Relaxed structures: P63mc GaN(11-20) on Pca21 ZrO2(210)

2 cells of GaN(11-20) on 1 of ZrO2(210), with [0001] along [001]; the film is strained by +3.6% and −1.9% in the plane and −0.6% along its normal. The learned potential PET-MAD placed the film on the substrate, for up to three pairs of terminations. DFT then relaxed up to 6 Å on each side of the interface, with the rest of the substrate held and the rest of the film rigid, and the same atoms of each slab alone.

The interface (48 Ga, 48 N, 64 O and 32 Zr atoms), relaxed in r2SCAN+rVV10:
192
Lattice="5.0854 0 0 0 11.4182 0 0 0 50.4" pbc="T T F"
O 1.183 0.812 6.745
O 0.908 6.383 6.762
Zr 0.156 10.696 7.416
Zr 2.077 5.038 7.579
O 1.365 9.082 7.552
O 0.933 3.413 7.731
O 3.963 8.962 7.73
O 3.45 3.358 7.826
O 3.495 0.03 8.137
Zr 2.285 1.734 8.18
Zr 0.126 7.461 8.285
O 3.485 6.183 8.473
Zr 2.652 9.583 9.157
O 0.963 10.987 9.234
O 0.988 5.552 9.289
Zr 4.877 3.674 9.43
O 1.147 2.076 9.868
O 1.335 8.084 9.983
O 3.71 1.989 10.084
O 3.888 8.02 10.181
O 3.226 4.455 10.493
Zr 2.62 6.39 10.521
Zr 5.037 0.492 10.826
O 3.323 10.703 10.794
O 0.657 3.892 11.52
Zr 2.471 2.771 11.595
Zr 0.025 8.291 11.862
O 0.736 10.186 11.866
O 1.272 6.563 12.175
O 3.814 6.478 12.338
O 1.272 1.2 12.354
O 3.814 1.115 12.518
O 3.252 8.909 12.801
Zr 2.551 10.823 12.827
O 3.252 3.834 13.131
Zr 0.008 4.964 13.115
Zr 2.551 7.206 13.916
O 0.709 8.336 13.9
Zr 0.008 1.347 14.204
O 0.709 3.261 14.23
O 1.272 11.055 14.513
O 1.272 5.692 14.693
O 3.814 10.97 14.676
O 3.814 5.607 14.856
O 3.252 1.983 15.139
Zr 2.551 3.897 15.165
O 3.252 8.326 15.469
Zr 0.008 9.456 15.453
O 0.709 1.41 16.238
Zr 2.551 0.28 16.254
Zr 0.008 5.839 16.542
O 0.709 7.753 16.568
O 1.272 4.129 16.851
O 3.814 4.044 17.014
O 1.272 10.184 17.031
O 3.814 10.099 17.194
O 3.252 6.475 17.477
Zr 2.551 8.389 17.503
O 3.252 1.4 17.807
Zr 0.008 2.53 17.791
Zr 2.551 4.772 18.592
O 0.709 5.902 18.576
O 0.709 0.827 18.906
Zr 0.008 10.331 18.88
O 1.272 8.621 19.189
O 1.272 3.258 19.369
O 3.814 8.536 19.353
O 3.803 3.216 19.537
Zr 2.568 1.462 19.817
O 3.262 10.962 19.806
O 3.263 5.865 20.193
Zr 0.008 7.055 20.169
Zr 2.568 9.271 20.923
O 0.738 10.384 20.909
Zr 0.023 3.384 21.224
O 0.703 5.317 21.265
O 1.288 1.714 21.492
O 3.824 1.64 21.586
O 1.282 7.732 21.798
O 3.848 7.768 21.814
Zr 2.524 6.063 22.119
Zr 0.039 0.125 22.474
O 3.38 4.108 22.455
O 3.378 10.308 22.462
Zr 2.524 2.229 23.244
O 0.675 3.423 23.256
O 3.681 6.31 23.725
O 0.846 9.754 23.664
Zr 0.043 7.898 23.779
O 1.351 0.723 23.936
O 3.87 0.79 23.987
Zr 4.467 4.612 24.332
O 1.024 6.025 24.254
Zr 2.676 10.565 24.389
O 3.498 8.732 24.811
O 3.136 3.193 24.96
Ga 1.446 6.126 26.233
N 0.643 7.873 26.176
N 3.318 5.892 26.279
N 2.942 0.2 26.36
Ga 3.679 2.051 26.38
N 0.458 2.236 26.368
Ga 3.829 7.737 26.432
Ga 1.107 0.553 26.599
N 0.647 5.04 27.752
Ga 1.167 8.824 27.772
N 3.098 3.11 27.918
Ga 1.169 3.17 27.867
Ga 3.773 4.962 27.86
N 3.108 8.797 27.877
N 0.501 10.688 27.87
Ga 3.651 10.663 27.886
Ga 1.202 5.974 29.399
N 3.146 5.96 29.443
N 0.585 7.849 29.397
Ga 1.148 0.263 29.489
N 3.09 0.25 29.464
N 0.565 2.138 29.467
Ga 3.708 2.134 29.467
Ga 3.726 7.83 29.459
Ga 1.177 3.113 31.027
N 3.117 3.121 31.039
N 0.585 4.991 30.989
Ga 3.724 4.989 31.02
Ga 1.172 8.798 31.002
N 3.116 8.817 31.022
N 0.563 10.672 31.029
Ga 3.706 10.688 31.029
Ga 1.173 0.245 32.597
N 3.118 0.258 32.595
N 0.576 2.12 32.596
Ga 3.717 2.134 32.595
Ga 1.173 5.954 32.597
N 3.118 5.967 32.595
N 0.576 7.829 32.596
Ga 3.717 7.843 32.595
Ga 1.173 3.099 34.178
N 3.118 3.113 34.177
N 0.576 4.975 34.178
Ga 3.717 4.988 34.177
Ga 1.173 8.808 34.178
N 3.118 8.822 34.177
N 0.576 10.684 34.178
Ga 3.717 10.697 34.177
Ga 1.173 0.245 35.76
N 3.118 0.258 35.759
N 0.576 2.12 35.76
Ga 3.717 2.134 35.759
Ga 1.173 5.954 35.76
N 3.118 5.967 35.759
N 0.576 7.829 35.76
Ga 3.717 7.843 35.759
Ga 1.173 3.099 37.342
N 3.118 3.113 37.34
N 0.576 4.975 37.342
Ga 3.717 4.988 37.34
Ga 1.173 8.808 37.342
N 3.118 8.822 37.34
N 0.576 10.684 37.342
Ga 3.717 10.697 37.34
Ga 1.173 0.245 38.923
N 3.118 0.258 38.922
N 0.576 2.12 38.923
Ga 3.717 2.134 38.922
Ga 1.173 5.954 38.923
N 3.118 5.967 38.922
N 0.576 7.829 38.923
Ga 3.717 7.843 38.922
Ga 1.178 3.106 40.477
N 3.124 3.101 40.506
N 0.582 4.983 40.507
Ga 3.721 4.979 40.475
Ga 1.178 8.815 40.477
N 3.124 8.81 40.506
N 0.582 10.693 40.507
Ga 3.721 10.688 40.475
Ga 1.174 0.264 42.127
N 3.113 0.257 42.086
N 0.57 2.119 42.087
Ga 3.717 2.113 42.128
Ga 1.174 5.973 42.127
N 3.113 5.966 42.086
N 0.57 7.828 42.087
Ga 3.717 7.822 42.128
Ga 1.286 3.298 43.42
Ga 3.828 4.786 43.419
Ga 1.286 9.007 43.42
Ga 3.828 10.495 43.419
N 3.092 3.1 43.649
N 0.549 4.985 43.649
N 3.092 8.809 43.649
N 0.549 10.694 43.649

The strained slab of P63mc GaN(11-20) alone (48 Ga and 48 N atoms), relaxed in r2SCAN+rVV10:
96
Lattice="5.0854 0 0 0 11.4182 0 0 0 30.72" pbc="T T F"
N 3.098 0.25 6.688
N 0.555 2.123 6.688
N 3.098 5.959 6.688
N 0.555 7.832 6.688
Ga 1.289 0.433 6.901
Ga 3.832 1.94 6.9
Ga 1.289 6.142 6.901
Ga 3.832 7.649 6.901
Ga 1.176 3.114 8.203
N 3.114 3.115 8.245
N 0.572 4.968 8.245
Ga 3.719 4.969 8.203
Ga 1.176 8.823 8.203
N 3.114 8.824 8.245
N 0.572 10.677 8.245
Ga 3.719 10.678 8.203
N 3.126 0.248 9.831
N 0.583 2.126 9.831
N 3.126 5.957 9.831
N 0.584 7.835 9.831
Ga 1.181 0.248 9.851
Ga 3.724 2.126 9.85
Ga 1.181 5.957 9.851
Ga 3.724 7.835 9.85
Ga 1.177 3.097 11.405
N 3.121 3.114 11.411
N 0.578 4.969 11.412
Ga 3.72 4.987 11.405
Ga 1.177 8.806 11.405
N 3.121 8.823 11.411
N 0.578 10.678 11.412
Ga 3.72 10.696 11.405
Ga 1.177 0.243 12.986
N 3.122 0.256 12.985
N 0.58 2.119 12.986
Ga 3.72 2.132 12.985
Ga 1.177 5.952 12.986
N 3.122 5.965 12.985
N 0.58 7.828 12.986
Ga 3.72 7.841 12.985
Ga 1.177 3.098 14.568
N 3.122 3.111 14.567
N 0.58 4.973 14.568
Ga 3.72 4.986 14.566
Ga 1.177 8.807 14.568
N 3.122 8.82 14.567
N 0.58 10.682 14.568
Ga 3.72 10.695 14.566
Ga 1.177 0.243 16.149
N 3.122 0.256 16.148
N 0.58 2.119 16.149
Ga 3.72 2.132 16.148
Ga 1.177 5.952 16.149
N 3.122 5.965 16.148
N 0.58 7.828 16.149
Ga 3.72 7.841 16.148
Ga 1.177 3.098 17.731
N 3.122 3.111 17.73
N 0.58 4.973 17.731
Ga 3.72 4.986 17.73
Ga 1.177 8.807 17.731
N 3.122 8.82 17.73
N 0.58 10.682 17.731
Ga 3.72 10.695 17.73
Ga 1.177 0.243 19.313
N 3.122 0.256 19.312
N 0.58 2.119 19.313
Ga 3.72 2.132 19.311
Ga 1.177 5.952 19.313
N 3.122 5.965 19.312
N 0.58 7.828 19.313
Ga 3.72 7.841 19.311
Ga 1.182 3.104 20.866
N 3.128 3.099 20.895
N 0.586 4.982 20.896
Ga 3.725 4.977 20.865
Ga 1.182 8.813 20.866
N 3.128 8.808 20.895
N 0.586 10.691 20.896
Ga 3.725 10.687 20.865
Ga 1.177 0.263 22.516
N 3.117 0.256 22.476
N 0.574 2.117 22.476
Ga 3.721 2.111 22.517
Ga 1.177 5.972 22.516
N 3.117 5.965 22.476
N 0.574 7.826 22.476
Ga 3.721 7.82 22.517
Ga 1.29 3.297 23.809
Ga 3.832 4.784 23.808
Ga 1.29 9.006 23.809
Ga 3.832 10.493 23.808
N 3.096 3.098 24.038
N 0.552 4.984 24.038
N 3.096 8.807 24.038
N 0.552 10.693 24.038
